Relaxed crystal structures

La3Y3FeSb2 (P-62m), relaxed in r2SCAN:
{"group": "P-62m", "cell": {"a": 8.357, "c": 4.524}, "sites": [["La", "3f", 0.4003, 0, 0], ["Y", "3g", 0.7678, 0, 0.5], ["Fe", "1a", 0, 0, 0], ["Sb", "2d", "1/3", "2/3", 0.5]]}
